Relaxed surfaces of Sr2Bi2Se5 (Pnma)

Miller indices refer to the conventional cell with roughly a = 21.0 Å, b = 4.3 Å, c = 11.6 Å. A slab's termination, or an adsorbate's site, needn't be the most stable one. Unless it was free, the lattice is the bulk crystal's, which may come from another functional.

A (100) slab with CO added as an adsorbate (Bi16COSe40Sr16), relaxed in r2SCAN+rVV10 with the first 36 atoms held:
74
Lattice="8.5166 0 0 0 11.2543 0 0 0 37.0409" pbc="T T F"
Se 3.194 5.599 6.298
Se 7.452 5.599 6.298
Sr 1.065 7.383 7.404
Sr 5.323 7.383 7.404
Se 1.065 2.324 7.539
Se 5.323 2.324 7.539
Bi 3.194 3.932 8.356
Bi 7.452 3.932 8.356
Se 3.194 9.31 8.712
Se 7.452 9.31 8.712
Sr 1.065 0.112 9.733
Sr 5.323 0.112 9.733
Se 1.065 5.97 10.071
Se 5.323 5.97 10.071
Bi 3.194 7.722 11.025
Bi 7.452 7.722 11.025
Se 3.194 1.819 11.245
Se 7.452 1.819 11.245
Se 1.065 9.502 12.234
Se 5.323 9.502 12.234
Bi 1.065 3.557 12.394
Bi 5.323 3.557 12.394
Se 3.194 5.29 13.453
Se 7.452 5.29 13.453
Sr 3.194 0.016 13.825
Sr 7.452 0.016 13.825
Se 1.065 2.088 14.684
Se 5.323 2.088 14.684
Bi 1.065 7.132 14.746
Bi 5.323 7.132 14.746
Se 3.194 8.789 15.631
Se 7.452 8.789 15.631
Sr 3.194 3.635 16.444
Sr 7.452 3.635 16.444
Se 1.065 5.873 17.057
Se 5.323 5.873 17.057
Se 3.194 0.237 17.48
Se 7.452 0.237 17.481
Sr 1.065 9.247 18.101
Sr 5.322 9.247 18.101
Se 1.065 3.165 18.908
Se 5.321 3.165 18.909
Bi 3.194 1.5 19.787
Bi 7.452 1.502 19.789
Se 3.193 7.703 19.861
Se 7.452 7.701 19.86
Sr 1.064 5.635 20.735
Sr 5.322 5.636 20.735
Se 1.063 10.914 21.086
Se 5.324 10.914 21.086
Bi 3.194 9.186 22.145
Bi 7.452 9.184 22.143
Se 3.193 3.862 22.313
Se 7.452 3.863 22.308
Se 1.066 7.451 23.307
Se 5.32 7.451 23.307
Bi 1.068 2.08 23.522
Bi 5.319 2.079 23.522
Se 3.193 0.326 24.477
Se 7.451 0.324 24.478
Sr 3.193 5.729 24.811
Sr 7.451 5.729 24.803
Se 1.06 3.677 25.829
Se 5.326 3.676 25.829
Bi 1.064 9.541 26.191
Bi 5.322 9.542 26.192
Se 3.193 7.935 27.015
Se 7.451 7.934 27.009
Sr 7.451 1.752 27.133
Sr 3.193 1.777 27.167
Se 1.055 11.21 28.248
Se 5.331 11.21 28.249
C 3.184 1.763 30.025
O 3.179 1.461 31.11

A (100) slab with CO added as an adsorbate (Bi16COSe40Sr16), relaxed in r2SCAN+rVV10 with the first 36 atoms held:
74
Lattice="8.5166 0 0 0 11.2543 0 0 0 37.0409" pbc="T T F"
Se 3.194 5.599 6.298
Se 7.452 5.599 6.298
Sr 1.065 7.383 7.404
Sr 5.323 7.383 7.404
Se 1.065 2.324 7.539
Se 5.323 2.324 7.539
Bi 3.194 3.932 8.356
Bi 7.452 3.932 8.356
Se 3.194 9.31 8.712
Se 7.452 9.31 8.712
Sr 1.065 0.112 9.733
Sr 5.323 0.112 9.733
Se 1.065 5.97 10.071
Se 5.323 5.97 10.071
Bi 3.194 7.722 11.025
Bi 7.452 7.722 11.025
Se 3.194 1.819 11.245
Se 7.452 1.819 11.245
Se 1.065 9.502 12.234
Se 5.323 9.502 12.234
Bi 1.065 3.557 12.394
Bi 5.323 3.557 12.394
Se 3.194 5.29 13.453
Se 7.452 5.29 13.453
Sr 3.194 0.016 13.825
Sr 7.452 0.016 13.825
Se 1.065 2.088 14.684
Se 5.323 2.088 14.684
Bi 1.065 7.132 14.746
Bi 5.323 7.132 14.746
Se 3.194 8.789 15.631
Se 7.452 8.789 15.631
Sr 3.194 3.635 16.444
Sr 7.452 3.635 16.444
Se 1.065 5.873 17.057
Se 5.323 5.873 17.057
Se 3.19 0.237 17.48
Se 7.448 0.237 17.481
Sr 1.061 9.247 18.101
Sr 5.319 9.247 18.102
Se 1.062 3.164 18.908
Se 5.318 3.164 18.907
Bi 3.189 1.5 19.788
Bi 7.447 1.501 19.789
Se 3.189 7.703 19.86
Se 7.448 7.701 19.86
Sr 1.06 5.636 20.734
Sr 5.318 5.635 20.733
Se 1.059 10.914 21.087
Se 5.319 10.913 21.085
Bi 3.189 9.184 22.146
Bi 7.445 9.182 22.144
Se 3.187 3.862 22.312
Se 7.448 3.862 22.307
Se 5.316 7.447 23.305
Se 1.062 7.452 23.308
Bi 1.059 2.082 23.512
Bi 5.313 2.075 23.521
Se 3.188 0.325 24.473
Se 7.444 0.322 24.474
Sr 3.188 5.729 24.812
Sr 7.447 5.729 24.805
Se 1.055 3.671 25.822
Se 5.321 3.674 25.828
Bi 1.062 9.546 26.201
Bi 5.319 9.547 26.201
Se 3.186 7.935 27.019
Se 7.452 7.934 27.012
Sr 7.444 1.743 27.13
Sr 3.202 1.76 27.161
Se 1.056 11.219 28.259
Se 5.327 11.209 28.256
C 1.777 3.099 29.301
O 0.949 3.469 29.967
